Relaxed structures from a DFT study of Ru(CH3NC(CH3)NCH2)(Me-amd)(CO)2 adsorbed on Ru(10-15)

They can include metastable forms and reference structures, such as a clean host or a free molecule. Learned potentials proposed many of the starting structures, and made any amorphous part.

A slab (C10H17N4O2Ru101), relaxed in rev-vdW-DF2 with the first 50 atoms held:
134
Lattice="14.2115 0 0 -6.4626 11.9131 0 0 0 25" pbc="T T F"
Ru 7.378 0.919 6
Ru 6.086 3.301 6
Ru 4.793 5.684 6
Ru 3.501 8.067 6
Ru 2.208 10.449 6
Ru 0.273 0.148 6.134
Ru -1.02 2.53 6.134
Ru -2.312 4.913 6.134
Ru -3.605 7.296 6.134
Ru -4.897 9.678 6.134
Ru 4.793 1.058 6.803
Ru 3.501 3.441 6.803
Ru 2.208 5.824 6.803
Ru 0.916 8.206 6.803
Ru -0.377 10.589 6.803
Ru 11.899 0.287 6.937
Ru 10.607 2.67 6.937
Ru 9.314 5.053 6.937
Ru 8.022 7.435 6.937
Ru 6.729 9.818 6.937
Ru 2.208 1.198 7.607
Ru 0.916 3.581 7.607
Ru -0.377 5.963 7.607
Ru -1.669 8.346 7.607
Ru -2.962 10.729 7.607
Ru 9.314 0.427 7.741
Ru 8.022 2.81 7.741
Ru 6.729 5.192 7.741
Ru 5.437 7.575 7.741
Ru 4.144 9.957 7.741
Ru -0.377 1.338 8.411
Ru -1.669 3.72 8.411
Ru -2.962 6.103 8.411
Ru -4.254 8.485 8.411
Ru -5.547 10.868 8.411
Ru 6.729 0.567 8.544
Ru 5.437 2.949 8.544
Ru 4.144 5.332 8.544
Ru 2.852 7.714 8.544
Ru 1.559 10.097 8.544
Ru 11.25 1.477 9.214
Ru 9.957 3.86 9.214
Ru 8.665 6.242 9.214
Ru 7.372 8.625 9.214
Ru 6.08 11.008 9.214
Ru 4.144 0.706 9.348
Ru 2.852 3.089 9.348
Ru 1.559 5.471 9.348
Ru 0.267 7.854 9.348
Ru -1.026 10.237 9.348
Ru 8.677 1.624 10.018
Ru 7.378 4.005 10.015
Ru 6.087 6.389 10.014
Ru 4.788 8.768 10.007
Ru 3.5 11.153 10.007
Ru 1.57 0.836 10.113
Ru 0.27 3.229 10.12
Ru -1.018 5.622 10.123
Ru -2.312 7.996 10.118
Ru -3.6 10.392 10.14
Ru 6.077 1.766 10.771
Ru 4.773 4.135 10.781
Ru 3.49 6.523 10.804
Ru 2.197 8.909 10.794
Ru 0.902 11.289 10.79
Ru 13.162 0.995 10.913
Ru 11.871 3.36 10.935
Ru 10.587 5.744 10.931
Ru 9.294 8.113 10.927
Ru 8.019 10.512 10.912
Ru 2.175 4.277 11.607
Ru -1.674 11.419 11.633
Ru 3.473 1.889 11.679
Ru 9.286 3.501 11.746
Ru 7.991 5.873 11.742
Ru 0.895 6.65 11.657
Ru 6.692 8.256 11.748
Ru -0.412 9.039 11.652
Ru 5.393 10.644 11.741
Ru 10.584 1.121 11.764
Ru -0.438 4.427 12.32
Ru -1.718 6.781 12.34
Ru -3.002 9.139 12.321
Ru 0.841 2.054 12.406
Ru 8.01 1.261 12.454
Ru 6.709 3.612 12.476
Ru 5.393 6.049 12.467
Ru 4.081 8.365 12.482
Ru 2.798 10.767 12.476
Ru -4.312 11.497 12.461
Ru 12.541 2.214 13.117
Ru 11.275 4.593 13.081
Ru 9.997 6.955 13.084
Ru 8.651 9.262 13.067
Ru 7.279 11.622 13.054
Ru 1.611 8.591 13.229
Ru 5.419 1.416 13.298
Ru 4.232 3.784 13.261
Ru 2.875 6.21 13.283
Ru 0.349 10.962 13.309
Ru 2.781 1.906 14.315
C 0.791 2.241 14.415
H -2.135 10.803 14.425
C 2.784 3.958 14.57
N -4.085 11.57 14.644
N 7.816 11.321 15.001
N 5.713 0.999 15.221
O -0.095 2.459 15.214
O 2.18 4.83 15.167
H -3.271 9.701 15.249
C -2.954 10.756 15.153
C 0.282 11.899 15.236
H 5.781 10.948 15.302
H 7.742 0.378 15.495
C -5.181 11.44 15.493
H 0.023 11.039 15.889
C 6.66 11.223 15.9
H -2.575 11.103 16.125
N 3.794 1.865 16.193
C 5.028 1.394 16.314
H 12.928 0.282 16.383
H 6.81 10.45 16.67
C -4.98 11.421 16.985
H 2.113 2.696 17.125
C 3.176 2.534 17.336
H -3.994 11.801 17.257
H -5.083 10.398 17.386
H 0.721 0.134 17.47
H 3.636 3.522 17.516
H 6.716 0.916 17.563
C 5.698 1.307 17.662
H 5.751 2.307 18.118
H 3.262 1.944 18.263
H 5.138 0.661 18.356

A slab (C10H17N4O2Ru101), relaxed in rev-vdW-DF2 with the first 50 atoms held:
134
Lattice="14.2115 0 0 -6.4626 11.9131 0 0 0 25" pbc="T T F"
Ru 7.378 0.919 6
Ru 6.086 3.301 6
Ru 4.793 5.684 6
Ru 3.501 8.067 6
Ru 2.208 10.449 6
Ru 0.273 0.148 6.134
Ru -1.02 2.53 6.134
Ru -2.312 4.913 6.134
Ru -3.605 7.296 6.134
Ru -4.897 9.678 6.134
Ru 4.793 1.058 6.803
Ru 3.501 3.441 6.803
Ru 2.208 5.824 6.803
Ru 0.916 8.206 6.803
Ru -0.377 10.589 6.803
Ru 11.899 0.287 6.937
Ru 10.607 2.67 6.937
Ru 9.314 5.053 6.937
Ru 8.022 7.435 6.937
Ru 6.729 9.818 6.937
Ru 2.208 1.198 7.607
Ru 0.916 3.581 7.607
Ru -0.377 5.963 7.607
Ru -1.669 8.346 7.607
Ru -2.962 10.729 7.607
Ru 9.314 0.427 7.741
Ru 8.022 2.81 7.741
Ru 6.729 5.192 7.741
Ru 5.437 7.575 7.741
Ru 4.144 9.957 7.741
Ru -0.377 1.338 8.411
Ru -1.669 3.72 8.411
Ru -2.962 6.103 8.411
Ru -4.254 8.485 8.411
Ru -5.547 10.868 8.411
Ru 6.729 0.567 8.544
Ru 5.437 2.949 8.544
Ru 4.144 5.332 8.544
Ru 2.852 7.714 8.544
Ru 1.559 10.097 8.544
Ru 11.25 1.477 9.214
Ru 9.957 3.86 9.214
Ru 8.665 6.242 9.214
Ru 7.372 8.625 9.214
Ru 6.08 11.008 9.214
Ru 4.144 0.706 9.348
Ru 2.852 3.089 9.348
Ru 1.559 5.471 9.348
Ru 0.267 7.854 9.348
Ru -1.026 10.237 9.348
Ru 8.664 1.626 10.006
Ru 7.375 4.004 10.006
Ru 6.091 6.405 10.018
Ru 4.784 8.761 9.987
Ru 3.504 11.143 10.016
Ru 1.573 0.84 10.123
Ru 0.271 3.234 10.122
Ru -1.018 5.61 10.129
Ru -2.303 7.989 10.117
Ru -3.599 10.369 10.102
Ru 6.083 1.763 10.79
Ru 4.786 4.133 10.794
Ru 3.481 6.518 10.795
Ru 2.206 8.898 10.803
Ru 0.898 11.287 10.793
Ru 13.167 0.996 10.927
Ru 10.585 5.745 10.933
Ru 9.292 8.136 10.949
Ru 8.033 10.505 10.91
Ru 11.877 3.345 10.959
Ru 3.468 1.889 11.648
Ru 10.554 1.134 11.704
Ru 9.286 3.509 11.736
Ru 2.166 4.269 11.661
Ru 8.001 5.882 11.722
Ru 0.882 6.657 11.652
Ru -0.395 9.018 11.669
Ru -1.702 11.415 11.652
Ru 6.717 8.265 11.781
Ru 5.397 10.677 11.805
Ru 0.874 2.068 12.323
Ru -2.929 9.161 12.311
Ru -0.448 4.361 12.36
Ru -1.745 6.775 12.351
Ru -4.204 11.545 12.385
Ru 7.964 1.245 12.467
Ru 6.671 3.631 12.475
Ru 5.386 5.979 12.464
Ru 2.75 10.809 12.461
Ru 4.118 8.373 12.551
Ru 12.557 2.154 13.136
Ru 11.261 4.59 13.104
Ru 9.968 7.008 13.108
Ru 7.455 11.692 13.065
Ru 5.482 1.441 13.23
Ru 4.189 3.801 13.234
Ru 2.876 6.138 13.228
Ru 0.278 10.986 13.234
Ru 1.587 8.593 13.287
Ru 8.689 9.326 13.251
C 5.596 11.393 13.843
Ru 6.016 9.416 14.136
O 11.586 0.477 14.447
C 4.087 9.026 14.473
C -4.326 11.629 14.527
N -5.606 10.958 14.71
N 9.006 7.892 14.795
H 2.13 0.764 14.868
H -3.481 11.081 14.98
N 6.689 7.55 15.143
O 3.105 9.129 15.193
C 7.922 7.159 15.315
H 5.685 5.685 15.422
H -3.423 8.84 15.404
H 7.699 5.054 15.637
H 4.68 7.129 15.639
C 5.677 6.718 15.812
C -4.247 8.279 15.861
C 7.916 10.931 15.916
H 9.323 5.665 15.99
N 6.79 10.269 15.967
C 8.256 5.899 16.072
H -3.819 7.4 16.367
H -4.751 8.909 16.615
H 0.666 0.883 16.819
H 5.858 6.68 16.9
H 5.128 11.026 17
C -5.703 11.721 17.045
H 7.976 5.969 17.136
C 5.915 10.264 17.126
H -4.628 11.507 17.137
H 5.417 9.288 17.192
H -6.194 11.53 18.003
H 6.441 10.449 18.075

A slab (C10H17N4O2Ru101), relaxed in rev-vdW-DF2 with the first 50 atoms held:
134
Lattice="14.2115 0 0 -6.4626 11.9131 0 0 0 25" pbc="T T F"
Ru 7.378 0.919 6
Ru 6.086 3.301 6
Ru 4.793 5.684 6
Ru 3.501 8.067 6
Ru 2.208 10.449 6
Ru 0.273 0.148 6.134
Ru -1.02 2.53 6.134
Ru -2.312 4.913 6.134
Ru -3.605 7.296 6.134
Ru -4.897 9.678 6.134
Ru 4.793 1.058 6.803
Ru 3.501 3.441 6.803
Ru 2.208 5.824 6.803
Ru 0.916 8.206 6.803
Ru -0.377 10.589 6.803
Ru 11.899 0.287 6.937
Ru 10.607 2.67 6.937
Ru 9.314 5.053 6.937
Ru 8.022 7.435 6.937
Ru 6.729 9.818 6.937
Ru 2.208 1.198 7.607
Ru 0.916 3.581 7.607
Ru -0.377 5.963 7.607
Ru -1.669 8.346 7.607
Ru -2.962 10.729 7.607
Ru 9.314 0.427 7.741
Ru 8.022 2.81 7.741
Ru 6.729 5.192 7.741
Ru 5.437 7.575 7.741
Ru 4.144 9.957 7.741
Ru -0.377 1.338 8.411
Ru -1.669 3.72 8.411
Ru -2.962 6.103 8.411
Ru -4.254 8.485 8.411
Ru -5.547 10.868 8.411
Ru 6.729 0.567 8.544
Ru 5.437 2.949 8.544
Ru 4.144 5.332 8.544
Ru 2.852 7.714 8.544
Ru 1.559 10.097 8.544
Ru 11.25 1.477 9.214
Ru 9.957 3.86 9.214
Ru 8.665 6.242 9.214
Ru 7.372 8.625 9.214
Ru 6.08 11.008 9.214
Ru 4.144 0.706 9.348
Ru 2.852 3.089 9.348
Ru 1.559 5.471 9.348
Ru 0.267 7.854 9.348
Ru -1.026 10.237 9.348
Ru 8.669 1.614 10.014
Ru 7.375 3.997 10.01
Ru 6.089 6.385 10.007
Ru 4.792 8.764 10.012
Ru 3.488 11.145 10.027
Ru 1.563 0.852 10.115
Ru 0.274 3.231 10.123
Ru -1.023 5.62 10.111
Ru -2.314 8.003 10.118
Ru -3.608 10.382 10.121
Ru 6.091 1.748 10.809
Ru 4.794 4.144 10.801
Ru 3.5 6.513 10.799
Ru 2.202 8.91 10.799
Ru 0.93 11.298 10.802
Ru 13.16 0.973 10.925
Ru 10.594 5.745 10.942
Ru 9.29 8.121 10.929
Ru 8.006 10.514 10.934
Ru 11.88 3.371 10.953
Ru 2.174 4.262 11.646
Ru 0.883 6.645 11.644
Ru -0.416 9.029 11.627
Ru -1.7 11.422 11.632
Ru 10.577 1.099 11.705
Ru 3.479 1.882 11.655
Ru 9.29 3.527 11.698
Ru 8.006 5.888 11.73
Ru 6.712 8.275 11.732
Ru 5.435 10.642 11.701
Ru 0.858 2.02 12.346
Ru -0.405 4.43 12.333
Ru -1.731 6.793 12.339
Ru -3.019 9.173 12.344
Ru -4.309 11.557 12.338
Ru 6.673 3.633 12.476
Ru 5.397 6.002 12.476
Ru 4.1 8.354 12.465
Ru 2.809 10.732 12.61
Ru 8.079 1.296 12.663
Ru 12.552 2.225 13.136
Ru 11.303 4.644 13.135
Ru 9.983 6.991 13.098
Ru 7.407 11.742 13.139
Ru 5.45 1.453 13.234
Ru 4.187 3.807 13.23
Ru 2.897 6.175 13.23
Ru 1.555 8.481 13.217
Ru 8.695 9.416 13.154
Ru 0.238 10.915 13.241
Ru 10.469 0.811 14.268
C 11.041 2.709 14.414
H 4.901 9.651 14.522
C 8.586 1.694 14.562
N 3.115 10.758 14.761
O 10.75 3.742 15.037
C 7.842 9.952 15.044
N 7.023 11.146 14.993
N 0.822 10.991 15.198
C 4.083 9.746 15.256
H 3.582 8.768 15.363
H 7.266 9.067 15.375
O 8.17 2.139 15.588
H -5.449 10.073 15.644
H -1.231 11.046 15.589
C 2.045 10.909 15.654
N 11.794 0.547 15.939
C -0.288 11.226 16.123
C 6.41 11.698 16.062
H 4.532 10.018 16.223
H 6.185 0.36 16.473
H 10.403 1.787 16.919
H -0.247 10.549 16.99
C 11.4 1.367 17.091
C 2.308 10.99 17.133
H 12.1 2.21 17.23
H 3.373 11.109 17.345
H 7.849 10.757 17.366
C 7.003 11.447 17.428
H 1.776 11.857 17.552
H 1.948 10.088 17.656
H 13.82 0.482 17.861
H 11.372 0.788 18.028
H 6.261 11.027 18.125

A slab (C10H17N4O2Ru101), relaxed in rev-vdW-DF2 with the first 50 atoms held:
134
Lattice="14.2115 0 0 -6.4626 11.9131 0 0 0 25" pbc="T T F"
Ru 7.378 0.919 6
Ru 6.086 3.301 6
Ru 4.793 5.684 6
Ru 3.501 8.067 6
Ru 2.208 10.449 6
Ru 0.273 0.148 6.134
Ru -1.02 2.53 6.134
Ru -2.312 4.913 6.134
Ru -3.605 7.296 6.134
Ru -4.897 9.678 6.134
Ru 4.793 1.058 6.803
Ru 3.501 3.441 6.803
Ru 2.208 5.824 6.803
Ru 0.916 8.206 6.803
Ru -0.377 10.589 6.803
Ru 11.899 0.287 6.937
Ru 10.607 2.67 6.937
Ru 9.314 5.053 6.937
Ru 8.022 7.435 6.937
Ru 6.729 9.818 6.937
Ru 2.208 1.198 7.607
Ru 0.916 3.581 7.607
Ru -0.377 5.963 7.607
Ru -1.669 8.346 7.607
Ru -2.962 10.729 7.607
Ru 9.314 0.427 7.741
Ru 8.022 2.81 7.741
Ru 6.729 5.192 7.741
Ru 5.437 7.575 7.741
Ru 4.144 9.957 7.741
Ru -0.377 1.338 8.411
Ru -1.669 3.72 8.411
Ru -2.962 6.103 8.411
Ru -4.254 8.485 8.411
Ru -5.547 10.868 8.411
Ru 6.729 0.567 8.544
Ru 5.437 2.949 8.544
Ru 4.144 5.332 8.544
Ru 2.852 7.714 8.544
Ru 1.559 10.097 8.544
Ru 11.25 1.477 9.214
Ru 9.957 3.86 9.214
Ru 8.665 6.242 9.214
Ru 7.372 8.625 9.214
Ru 6.08 11.008 9.214
Ru 4.144 0.706 9.348
Ru 2.852 3.089 9.348
Ru 1.559 5.471 9.348
Ru 0.267 7.854 9.348
Ru -1.026 10.237 9.348
Ru 8.67 1.614 10.001
Ru 7.379 4.007 10.005
Ru 6.084 6.388 10.014
Ru 4.796 8.77 10.017
Ru 3.504 11.16 10.013
Ru 1.57 0.846 10.128
Ru 0.271 3.233 10.117
Ru -1.017 5.611 10.13
Ru -2.305 7.994 10.125
Ru -3.596 10.38 10.118
Ru 6.084 1.759 10.794
Ru 4.788 4.139 10.794
Ru 3.484 6.52 10.805
Ru 2.205 8.908 10.794
Ru 0.909 11.287 10.799
Ru 13.178 1 10.939
Ru 10.589 5.743 10.941
Ru 9.301 8.131 10.929
Ru 11.867 3.368 10.955
Ru 8.002 10.505 10.951
Ru 3.471 1.881 11.647
Ru 2.2 4.273 11.617
Ru 0.905 6.663 11.622
Ru -1.69 11.416 11.647
Ru 10.603 1.128 11.722
Ru 9.27 3.491 11.71
Ru 8.004 5.888 11.711
Ru 6.706 8.261 11.73
Ru -0.407 9.028 11.65
Ru 5.419 10.664 11.72
Ru 0.902 2.023 12.332
Ru -2.997 9.171 12.332
Ru -4.285 11.537 12.342
Ru -0.361 4.433 12.418
Ru -1.716 6.791 12.355
Ru 7.967 1.236 12.472
Ru 6.672 3.629 12.467
Ru 5.373 6.009 12.476
Ru 4.094 8.377 12.475
Ru 2.799 10.77 12.475
Ru 10.035 6.986 13.1
Ru 8.696 9.335 13.095
Ru 7.45 11.781 13.102
Ru 5.485 1.434 13.228
Ru 12.628 2.128 13.223
Ru 4.215 3.796 13.231
Ru 11.159 4.602 13.171
Ru 1.605 8.606 13.228
Ru 0.315 10.96 13.233
Ru 2.903 6.193 13.281
C 0.457 4.92 14.189
H 10.203 2.29 14.726
O 1.495 5.398 14.669
H 5.395 11.222 14.718
N 9.912 4.367 14.832
Ru -1.252 4.404 14.928
C 6.329 11.785 14.883
N 9.362 6.615 14.955
N 12.581 1.286 15.082
H 8.562 2.762 15.206
H 9.119 8.684 15.227
C 9.633 3.013 15.318
C 9.25 5.365 15.431
H 7.623 7.719 15.529
C 8.72 7.728 15.645
H 6.956 11.313 15.66
C -1.535 5.976 15.877
C 12.579 1.807 16.316
H 7.535 4.395 16.271
H 9.919 2.898 16.379
O -1.751 6.984 16.424
N -1.438 3.122 16.509
C 8.35 5.061 16.6
H 8.985 7.763 16.716
H 7.894 5.961 17.02
H 5.375 11.882 17.155
H 8.895 4.538 17.4
C 12.323 0.892 17.489
C -1.441 3.608 17.891
H -1.001 4.608 17.919
H 13.26 0.621 18.003
H 11.674 1.379 18.228
H 11.744 3.676 18.298
H -0.85 2.96 18.555
